Relaxed structures from a DFT study of PhEt adsorbed on bare Cu(111)

They can include metastable forms and reference structures, such as a clean host or a free molecule. Learned potentials proposed many of the starting structures, and made any amorphous part.

A slab (C8Cu108H10), relaxed in r2SCAN+rVV10 with the first 54 atoms held:
126
Lattice="13.0813 0 0 -6.5407 11.3288 0 0 0 30" pbc="T T F"
Cu 2.907 0 5
Cu 7.267 0 5
Cu 11.628 0 5
Cu 0.727 1.259 5
Cu 5.087 1.259 5
Cu 9.448 1.259 5
Cu -1.454 2.518 5
Cu 2.907 2.518 5
Cu 7.267 2.518 5
Cu 0.727 3.776 5
Cu 5.087 3.776 5
Cu 9.448 3.776 5
Cu -1.454 5.035 5
Cu 2.907 5.035 5
Cu 7.267 5.035 5
Cu -3.634 6.294 5
Cu 0.727 6.294 5
Cu 5.087 6.294 5
Cu -1.454 7.553 5
Cu 2.907 7.553 5
Cu 7.267 7.553 5
Cu -3.634 8.811 5
Cu 0.727 8.811 5
Cu 5.087 8.811 5
Cu -5.814 10.07 5
Cu -1.454 10.07 5
Cu 2.907 10.07 5
Cu 1.454 0 7.056
Cu 5.814 0 7.056
Cu 10.174 0 7.056
Cu -0.727 1.259 7.056
Cu 3.634 1.259 7.056
Cu 7.994 1.259 7.056
Cu 1.454 2.518 7.056
Cu 5.814 2.518 7.056
Cu 10.174 2.518 7.056
Cu -0.727 3.776 7.056
Cu 3.634 3.776 7.056
Cu 7.994 3.776 7.056
Cu -2.907 5.035 7.056
Cu 1.454 5.035 7.056
Cu 5.814 5.035 7.056
Cu -0.727 6.294 7.056
Cu 3.634 6.294 7.056
Cu 7.994 6.294 7.056
Cu -2.907 7.553 7.056
Cu 1.454 7.553 7.056
Cu 5.814 7.553 7.056
Cu -5.087 8.811 7.056
Cu -0.727 8.811 7.056
Cu 3.634 8.811 7.056
Cu -2.907 10.07 7.056
Cu 1.454 10.07 7.056
Cu 5.814 10.07 7.056
Cu 2.175 1.246 9.095
Cu 6.532 1.24 9.092
Cu 10.894 1.246 9.103
Cu -0.012 2.502 9.101
Cu 4.356 2.503 9.098
Cu 8.717 2.51 9.112
Cu 2.178 3.763 9.091
Cu 6.531 3.762 9.092
Cu 10.889 3.764 9.147
Cu -0.01 5.023 9.103
Cu 4.356 5.023 9.098
Cu 8.717 5.016 9.112
Cu -2.186 6.28 9.104
Cu 2.176 6.281 9.094
Cu 6.532 6.286 9.092
Cu -0.006 7.542 9.095
Cu 4.353 7.54 9.099
Cu 8.712 7.541 9.096
Cu -2.19 8.801 9.095
Cu 2.171 8.796 9.1
Cu 6.531 8.8 9.099
Cu -4.369 10.059 9.099
Cu -0.009 10.054 9.099
Cu 4.349 10.054 9.095
Cu -2.188 11.315 9.099
Cu 2.17 11.312 9.094
Cu 6.533 11.313 9.095
Cu 0.727 1.224 11.128
Cu 5.072 1.236 11.14
Cu 9.429 1.222 11.12
Cu 2.9 2.494 11.134
Cu 7.23 2.49 11.117
Cu 0.731 3.752 11.111
Cu 5.068 3.756 11.14
Cu 2.9 5.017 11.131
Cu 7.229 5.023 11.117
Cu 0.729 6.287 11.129
Cu 5.07 6.277 11.14
Cu 9.432 6.291 11.123
Cu 2.898 7.536 11.139
Cu 7.253 7.535 11.137
Cu -1.457 7.554 11.13
Cu -3.644 8.795 11.138
Cu 0.719 8.796 11.143
Cu 5.076 8.789 11.14
Cu 2.895 10.046 11.139
Cu 7.258 10.046 11.14
Cu -1.464 10.054 11.141
Cu -3.643 11.306 11.139
Cu 0.712 11.307 11.138
Cu 5.082 11.289 11.127
Cu 11.631 2.472 11.159
Cu 9.412 3.758 11.197
Cu -1.444 5.043 11.161
H 1.072 3.306 13.451
H 8.316 3.801 13.69
C 9.399 3.8 13.734
H 9.566 1.65 13.789
C 10.104 2.593 13.818
C 10.104 5.003 13.812
H 1.168 5.786 13.819
H 9.567 5.947 13.779
C 11.486 2.599 13.987
C -1.59 5.003 13.986
H 12.017 1.657 14.082
C -0.883 3.803 14.105
H -1.072 5.95 14.078
C 0.599 3.756 14.345
C 1.275 5.08 14.65
H 2.344 4.931 14.805
H 0.794 3.035 15.146
H 0.861 5.547 15.546

A slab (C8Cu108H10), relaxed in r2SCAN+rVV10 with the first 54 atoms held:
126
Lattice="13.0813 0 0 -6.5407 11.3288 0 0 0 30" pbc="T T F"
Cu 2.907 0 5
Cu 7.267 0 5
Cu 11.628 0 5
Cu 0.727 1.259 5
Cu 5.087 1.259 5
Cu 9.448 1.259 5
Cu -1.454 2.518 5
Cu 2.907 2.518 5
Cu 7.267 2.518 5
Cu 0.727 3.776 5
Cu 5.087 3.776 5
Cu 9.448 3.776 5
Cu -1.454 5.035 5
Cu 2.907 5.035 5
Cu 7.267 5.035 5
Cu -3.634 6.294 5
Cu 0.727 6.294 5
Cu 5.087 6.294 5
Cu -1.454 7.553 5
Cu 2.907 7.553 5
Cu 7.267 7.553 5
Cu -3.634 8.811 5
Cu 0.727 8.811 5
Cu 5.087 8.811 5
Cu -5.814 10.07 5
Cu -1.454 10.07 5
Cu 2.907 10.07 5
Cu 1.454 0 7.056
Cu 5.814 0 7.056
Cu 10.174 0 7.056
Cu -0.727 1.259 7.056
Cu 3.634 1.259 7.056
Cu 7.994 1.259 7.056
Cu 1.454 2.518 7.056
Cu 5.814 2.518 7.056
Cu 10.174 2.518 7.056
Cu -0.727 3.776 7.056
Cu 3.634 3.776 7.056
Cu 7.994 3.776 7.056
Cu -2.907 5.035 7.056
Cu 1.454 5.035 7.056
Cu 5.814 5.035 7.056
Cu -0.727 6.294 7.056
Cu 3.634 6.294 7.056
Cu 7.994 6.294 7.056
Cu -2.907 7.553 7.056
Cu 1.454 7.553 7.056
Cu 5.814 7.553 7.056
Cu -5.087 8.811 7.056
Cu -0.727 8.811 7.056
Cu 3.634 8.811 7.056
Cu -2.907 10.07 7.056
Cu 1.454 10.07 7.056
Cu 5.814 10.07 7.056
Cu 2.173 1.244 9.095
Cu 6.532 1.246 9.099
Cu 10.891 1.241 9.091
Cu -0.005 2.507 9.103
Cu 4.356 2.506 9.095
Cu 8.712 2.5 9.093
Cu 2.169 3.762 9.105
Cu 6.535 3.763 9.1
Cu 10.893 3.766 9.102
Cu -0.006 5.026 9.148
Cu 4.356 5.023 9.095
Cu 8.711 5.022 9.094
Cu -2.188 6.279 9.103
Cu 2.167 6.282 9.11
Cu 6.536 6.281 9.099
Cu -0.004 7.535 9.11
Cu 4.358 7.539 9.093
Cu 8.712 7.544 9.095
Cu -2.189 8.801 9.096
Cu 2.174 8.801 9.093
Cu 6.534 8.799 9.1
Cu -4.37 10.059 9.1
Cu -0.011 10.062 9.092
Cu 4.352 10.054 9.098
Cu -2.189 11.319 9.099
Cu 2.17 11.313 9.098
Cu 6.53 11.314 9.094
Cu 0.72 1.222 11.129
Cu 5.079 1.237 11.14
Cu 9.431 1.237 11.132
Cu 2.908 2.483 11.128
Cu 7.253 2.497 11.139
Cu 11.61 2.485 11.111
Cu 5.079 3.754 11.138
Cu 9.416 3.752 11.125
Cu 2.913 5.012 11.121
Cu 7.251 5.015 11.141
Cu 5.078 6.276 11.137
Cu 9.414 6.279 11.127
Cu -1.475 7.547 11.123
Cu 7.251 7.535 11.14
Cu 2.915 7.552 11.12
Cu -3.649 8.794 11.139
Cu 0.723 8.819 11.12
Cu 5.08 8.796 11.141
Cu 7.256 10.049 11.139
Cu -1.465 10.055 11.136
Cu 2.9 10.058 11.143
Cu -3.643 11.305 11.141
Cu 0.716 11.315 11.141
Cu 5.077 11.306 11.135
Cu 0.726 3.732 11.168
Cu -1.5 5.015 11.158
Cu 0.73 6.299 11.191
H 1.439 7.132 13.737
H 11.773 1.915 13.8
H 2.445 4.859 13.802
C 1.366 4.976 13.824
C 0.802 6.255 13.764
C -0.587 6.392 13.824
H -1.034 7.381 13.801
H 10.369 2.965 13.917
H 0.998 2.867 14.031
C 0.549 3.853 13.954
C -0.844 3.984 14.047
C -1.4 5.265 13.954
H -2.476 5.385 14.029
C 11.372 2.791 14.323
C 11.28 2.495 15.822
H 10.644 1.627 16.001
H -0.815 2.289 16.239
H 10.858 3.346 16.36

A slab (C8Cu108H10), relaxed in r2SCAN+rVV10 with the first 54 atoms held:
126
Lattice="13.0813 0 0 -6.5407 11.3288 0 0 0 30" pbc="T T F"
Cu 2.907 0 5
Cu 7.267 0 5
Cu 11.628 0 5
Cu 0.727 1.259 5
Cu 5.087 1.259 5
Cu 9.448 1.259 5
Cu -1.454 2.518 5
Cu 2.907 2.518 5
Cu 7.267 2.518 5
Cu 0.727 3.776 5
Cu 5.087 3.776 5
Cu 9.448 3.776 5
Cu -1.454 5.035 5
Cu 2.907 5.035 5
Cu 7.267 5.035 5
Cu -3.634 6.294 5
Cu 0.727 6.294 5
Cu 5.087 6.294 5
Cu -1.454 7.553 5
Cu 2.907 7.553 5
Cu 7.267 7.553 5
Cu -3.634 8.811 5
Cu 0.727 8.811 5
Cu 5.087 8.811 5
Cu -5.814 10.07 5
Cu -1.454 10.07 5
Cu 2.907 10.07 5
Cu 1.454 0 7.056
Cu 5.814 0 7.056
Cu 10.174 0 7.056
Cu -0.727 1.259 7.056
Cu 3.634 1.259 7.056
Cu 7.994 1.259 7.056
Cu 1.454 2.518 7.056
Cu 5.814 2.518 7.056
Cu 10.174 2.518 7.056
Cu -0.727 3.776 7.056
Cu 3.634 3.776 7.056
Cu 7.994 3.776 7.056
Cu -2.907 5.035 7.056
Cu 1.454 5.035 7.056
Cu 5.814 5.035 7.056
Cu -0.727 6.294 7.056
Cu 3.634 6.294 7.056
Cu 7.994 6.294 7.056
Cu -2.907 7.553 7.056
Cu 1.454 7.553 7.056
Cu 5.814 7.553 7.056
Cu -5.087 8.811 7.056
Cu -0.727 8.811 7.056
Cu 3.634 8.811 7.056
Cu -2.907 10.07 7.056
Cu 1.454 10.07 7.056
Cu 5.814 10.07 7.056
Cu 2.174 1.247 9.098
Cu 6.53 1.241 9.115
Cu 10.899 1.244 9.095
Cu -0.006 2.505 9.099
Cu 4.352 2.505 9.101
Cu 8.717 2.503 9.093
Cu 2.17 3.769 9.095
Cu 6.531 3.764 9.095
Cu 10.894 3.761 9.098
Cu -0.009 5.022 9.099
Cu 4.35 5.026 9.096
Cu 8.712 5.018 9.097
Cu -2.193 6.274 9.092
Cu 2.172 6.282 9.099
Cu 6.531 6.28 9.098
Cu -0.009 7.538 9.096
Cu 4.353 7.541 9.099
Cu 8.71 7.531 9.092
Cu -2.186 8.801 9.11
Cu 2.174 8.8 9.097
Cu 6.534 8.796 9.099
Cu -4.367 10.055 9.096
Cu -0.015 10.059 9.123
Cu 4.36 10.057 9.095
Cu -2.182 11.311 9.124
Cu 2.173 11.315 9.102
Cu 6.535 11.316 9.099
Cu 0.711 1.241 11.141
Cu 9.451 1.242 11.13
Cu 2.884 2.509 11.129
Cu 7.269 2.512 11.117
Cu 11.619 2.497 11.139
Cu 0.713 3.758 11.139
Cu 5.074 3.771 11.129
Cu 9.442 3.759 11.137
Cu -1.467 5.009 11.14
Cu 2.894 5.017 11.14
Cu 7.258 5.021 11.135
Cu 0.716 6.268 11.139
Cu 5.075 6.276 11.139
Cu 9.434 6.268 11.14
Cu -1.467 7.508 11.118
Cu 2.9 7.53 11.141
Cu 7.252 7.528 11.14
Cu -3.665 8.776 11.118
Cu 0.728 8.773 11.124
Cu 5.08 8.79 11.139
Cu 2.91 10.045 11.129
Cu 7.251 10.047 11.139
Cu -3.665 11.31 11.127
Cu 5.079 11.308 11.139
Cu 5.068 1.265 11.152
Cu -1.476 10.03 11.192
Cu 0.74 11.311 11.154
H 7.728 2.593 13.503
H -2.007 9.017 13.723
H 5.583 3.858 13.814
H 0.478 9.113 13.828
C -1.499 9.973 13.779
H -3.315 11.128 13.817
C -0.103 10.029 13.865
C -2.23 11.159 13.858
C 4.961 1.054 14.033
C 0.54 11.251 14.038
H 4.368 1.957 14.117
H 1.621 11.28 14.129
C 6.352 1.117 14.152
C 7.092 2.404 14.387
C 6.241 3.63 14.659
H 6.877 4.503 14.811
H 7.802 2.245 15.206
H 5.618 3.502 15.547

The free adsorbate (C8H10), relaxed in r2SCAN+rVV10:
18
C8H10
C 2.368 1.013 0.462
C 1.684 -0.321 0.205
C 0.19 -0.268 -0.004
C -0.52 0.927 -0.086
C -1.898 0.928 -0.287
C -2.589 -0.268 -0.408
C -1.892 -1.47 -0.328
C -0.52 -1.465 -0.128
H 3.435 0.866 0.63
H 2.258 1.693 -0.384
H 1.956 1.506 1.344
H 2.136 -0.797 -0.673
H 1.889 -1.001 1.039
H -0.001 1.873 0.009
H -2.429 1.87 -0.346
H -3.661 -0.268 -0.562
H -2.421 -2.412 -0.419
H 0.017 -2.407 -0.063

A slab (C8Cu108H10), relaxed in rev-vdW-DF2 with the first 54 atoms held:
126
Lattice="13.2553 0 0 -6.6277 11.4794 0 0 0 30.399" pbc="T T F"
Cu 2.946 0 5.066
Cu 7.364 0 5.066
Cu 11.783 0 5.066
Cu 0.737 1.276 5.066
Cu 5.155 1.276 5.066
Cu 9.574 1.276 5.066
Cu -1.473 2.551 5.066
Cu 2.946 2.551 5.066
Cu 7.364 2.551 5.066
Cu 0.737 3.826 5.066
Cu 5.155 3.826 5.066
Cu 9.574 3.826 5.066
Cu -1.473 5.102 5.066
Cu 2.946 5.102 5.066
Cu 7.364 5.102 5.066
Cu -3.682 6.378 5.066
Cu 0.737 6.378 5.066
Cu 5.155 6.378 5.066
Cu -1.473 7.654 5.066
Cu 2.946 7.654 5.066
Cu 7.364 7.654 5.066
Cu -3.682 8.928 5.066
Cu 0.737 8.928 5.066
Cu 5.155 8.928 5.066
Cu -5.891 10.204 5.066
Cu -1.473 10.204 5.066
Cu 2.946 10.204 5.066
Cu 1.473 0 7.15
Cu 5.891 0 7.15
Cu 10.309 0 7.15
Cu -0.737 1.276 7.15
Cu 3.682 1.276 7.15
Cu 8.1 1.276 7.15
Cu 1.473 2.551 7.15
Cu 5.891 2.551 7.15
Cu 10.309 2.551 7.15
Cu -0.737 3.826 7.15
Cu 3.682 3.826 7.15
Cu 8.1 3.826 7.15
Cu -2.946 5.102 7.15
Cu 1.473 5.102 7.15
Cu 5.891 5.102 7.15
Cu -0.737 6.378 7.15
Cu 3.682 6.378 7.15
Cu 8.1 6.378 7.15
Cu -2.946 7.654 7.15
Cu 1.473 7.654 7.15
Cu 5.891 7.654 7.15
Cu -5.155 8.928 7.15
Cu -0.737 8.928 7.15
Cu 3.682 8.928 7.15
Cu -2.946 10.204 7.15
Cu 1.473 10.204 7.15
Cu 5.891 10.204 7.15
Cu 2.203 1.258 9.215
Cu 6.618 1.254 9.214
Cu 11.038 1.258 9.22
Cu -0.011 2.53 9.218
Cu 4.412 2.532 9.218
Cu 8.83 2.537 9.226
Cu 2.205 3.808 9.211
Cu 6.618 3.808 9.215
Cu -0.01 5.086 9.219
Cu 4.413 5.085 9.217
Cu 8.83 5.08 9.226
Cu -2.216 6.359 9.222
Cu 2.203 6.36 9.214
Cu 6.618 6.363 9.214
Cu -0.008 7.638 9.216
Cu 4.41 7.635 9.219
Cu 8.827 7.637 9.215
Cu -2.219 8.913 9.217
Cu 2.199 8.909 9.22
Cu 6.618 8.911 9.219
Cu -4.428 10.187 9.219
Cu -0.01 10.185 9.22
Cu 4.407 10.184 9.216
Cu -2.218 11.461 9.219
Cu 2.198 11.458 9.214
Cu 6.619 11.459 9.215
Cu 11.036 3.809 9.25
Cu 0.731 1.237 11.28
Cu 5.14 1.247 11.29
Cu 9.556 1.236 11.271
Cu 2.936 2.521 11.284
Cu 7.337 2.52 11.276
Cu 11.782 2.505 11.3
Cu 0.735 3.796 11.261
Cu 5.138 3.799 11.29
Cu 9.549 3.799 11.321
Cu -1.471 5.093 11.302
Cu 2.936 5.076 11.28
Cu 7.337 5.078 11.276
Cu 0.732 6.359 11.279
Cu 5.139 6.351 11.29
Cu 9.557 6.36 11.273
Cu -1.482 7.638 11.283
Cu 2.934 7.628 11.289
Cu 7.349 7.626 11.288
Cu -3.695 8.902 11.289
Cu 0.725 8.904 11.293
Cu 5.141 8.898 11.289
Cu -1.485 10.178 11.291
Cu 2.932 10.174 11.29
Cu 7.352 10.173 11.29
Cu -3.693 11.45 11.289
Cu 5.146 11.438 11.279
Cu 0.721 11.451 11.289
H 1.173 3.53 13.68
H 9.957 1.559 14.148
H 8.566 3.634 14.052
C 9.654 3.703 14.112
H 9.684 5.865 14.141
H 1.142 6.008 14.103
C 10.435 2.541 14.183
C 10.282 4.951 14.179
C -1.435 2.634 14.326
C -1.582 5.039 14.324
H -0.838 1.722 14.401
C -0.794 3.884 14.422
H -1.12 6.025 14.397
C 0.703 3.928 14.608
C 1.31 5.289 14.922
H 2.397 5.199 15.053
H 0.977 3.199 15.389
H 0.889 5.719 15.844

A slab (C8Cu108H10), relaxed in vdW-DF2 with the first 54 atoms held:
126
Lattice="13.7917 0 0 -6.8958 11.9439 0 0 0 31.629" pbc="T T F"
Cu 3.065 0 5.271
Cu 7.662 0 5.271
Cu 12.259 0 5.271
Cu 0.766 1.327 5.271
Cu 5.363 1.327 5.271
Cu 9.961 1.327 5.271
Cu -1.533 2.655 5.271
Cu 3.065 2.655 5.271
Cu 7.662 2.655 5.271
Cu 0.767 3.981 5.271
Cu 5.363 3.981 5.271
Cu 9.961 3.981 5.271
Cu -1.533 5.308 5.271
Cu 3.065 5.308 5.271
Cu 7.662 5.308 5.271
Cu -3.831 6.636 5.271
Cu 0.766 6.636 5.271
Cu 5.363 6.636 5.271
Cu -1.533 7.963 5.271
Cu 3.065 7.963 5.271
Cu 7.662 7.963 5.271
Cu -3.831 9.289 5.271
Cu 0.767 9.289 5.271
Cu 5.363 9.289 5.271
Cu -6.13 10.617 5.271
Cu -1.533 10.617 5.271
Cu 3.065 10.617 5.271
Cu 1.533 0 7.439
Cu 6.13 0 7.439
Cu 10.726 0 7.439
Cu -0.766 1.327 7.439
Cu 3.831 1.327 7.439
Cu 8.428 1.327 7.439
Cu 1.533 2.655 7.439
Cu 6.13 2.655 7.439
Cu 10.726 2.655 7.439
Cu -0.766 3.981 7.439
Cu 3.831 3.981 7.439
Cu 8.428 3.981 7.439
Cu -3.065 5.308 7.439
Cu 1.533 5.308 7.439
Cu 6.13 5.308 7.439
Cu -0.767 6.636 7.439
Cu 3.831 6.636 7.439
Cu 8.428 6.636 7.439
Cu -3.065 7.963 7.439
Cu 1.533 7.963 7.439
Cu 6.13 7.963 7.439
Cu -5.363 9.289 7.439
Cu -0.767 9.289 7.439
Cu 3.831 9.289 7.439
Cu -3.065 10.617 7.439
Cu 1.533 10.617 7.439
Cu 6.13 10.617 7.439
Cu 2.284 1.299 9.588
Cu 6.878 1.297 9.588
Cu 11.477 1.297 9.589
Cu -0.015 2.625 9.587
Cu 4.582 2.626 9.59
Cu 9.177 2.626 9.59
Cu 2.286 3.953 9.586
Cu 6.878 3.954 9.588
Cu 11.475 3.951 9.596
Cu -0.016 5.28 9.587
Cu 4.582 5.28 9.589
Cu 9.177 5.281 9.589
Cu -2.316 6.608 9.587
Cu 2.283 6.607 9.588
Cu 6.878 6.61 9.588
Cu -0.017 7.935 9.588
Cu 4.58 7.935 9.59
Cu 9.176 7.937 9.587
Cu -2.316 9.262 9.589
Cu 2.281 9.26 9.59
Cu 6.879 9.262 9.59
Cu -4.614 10.589 9.59
Cu -0.017 10.587 9.59
Cu 4.579 10.587 9.588
Cu -2.315 11.916 9.59
Cu 2.28 11.913 9.588
Cu 6.88 11.915 9.587
Cu 0.746 1.281 11.747
Cu 9.934 1.28 11.738
Cu 7.63 2.61 11.743
Cu 12.243 2.604 11.742
Cu 0.749 3.938 11.737
Cu 9.925 3.942 11.744
Cu -1.559 5.269 11.74
Cu 3.041 5.267 11.749
Cu 7.63 5.269 11.745
Cu 0.74 6.595 11.745
Cu 9.933 6.599 11.742
Cu -1.558 7.921 11.749
Cu 5.341 11.895 11.744
Cu 5.338 1.284 11.751
Cu 3.042 2.611 11.75
Cu 5.337 3.939 11.752
Cu 5.337 6.594 11.751
Cu 3.038 7.92 11.752
Cu 7.636 7.921 11.75
Cu -3.856 9.248 11.751
Cu 0.741 9.248 11.752
Cu 5.338 9.246 11.751
Cu -1.557 10.574 11.751
Cu 3.04 10.573 11.751
Cu 7.638 10.573 11.751
Cu -3.855 11.901 11.75
Cu 0.741 11.901 11.751
H 0.697 3.978 14.508
H 0.091 6.418 14.727
H 10.643 1.054 15.148
H 8.787 2.716 15.083
C 9.816 3.049 15.141
C 10.862 2.115 15.179
C 10.116 4.414 15.181
H 9.317 5.146 15.152
H -0.803 1.819 15.293
C 12.187 2.551 15.26
C -1.286 3.923 15.314
C -2.343 4.846 15.267
H -2.14 5.909 15.303
C 0.18 4.337 15.411
C 0.463 5.84 15.579
H 1.539 6.012 15.646
H 0.637 3.788 16.242
H 0 6.238 16.485

The free adsorbate (C8H10), relaxed in rev-vdW-DF2:
18
C8H10
C -2.057 -0.944 -1.16
C -1.75 -0.18 0.136
C -0.28 0.117 0.285
C 0.273 1.286 -0.252
C 1.641 1.54 -0.161
C 2.483 0.624 0.47
C 1.945 -0.544 1.011
C 0.576 -0.793 0.917
H -3.132 -1.154 -1.252
H -1.743 -0.362 -2.039
H -1.517 -1.902 -1.185
H -2.32 0.763 0.148
H -2.096 -0.771 0.999
H -0.381 2.01 -0.744
H 2.052 2.459 -0.582
H 3.553 0.822 0.546
H 2.594 -1.264 1.512
H 0.16 -1.708 1.347

The free adsorbate (C8H10), relaxed in vdW-DF2:
18
C8H10
C -2.073 -0.952 -1.17
C -1.758 -0.182 0.137
C -0.276 0.118 0.286
C 0.279 1.292 -0.251
C 1.651 1.547 -0.159
C 2.495 0.628 0.475
C 1.956 -0.543 1.017
C 0.582 -0.794 0.922
H -3.143 -1.155 -1.254
H -1.764 -0.374 -2.044
H -1.541 -1.905 -1.195
H -2.325 0.754 0.147
H -2.102 -0.771 0.992
H -0.369 2.011 -0.741
H 2.059 2.459 -0.576
H 3.557 0.825 0.55
H 2.6 -1.257 1.515
H 0.172 -1.702 1.349
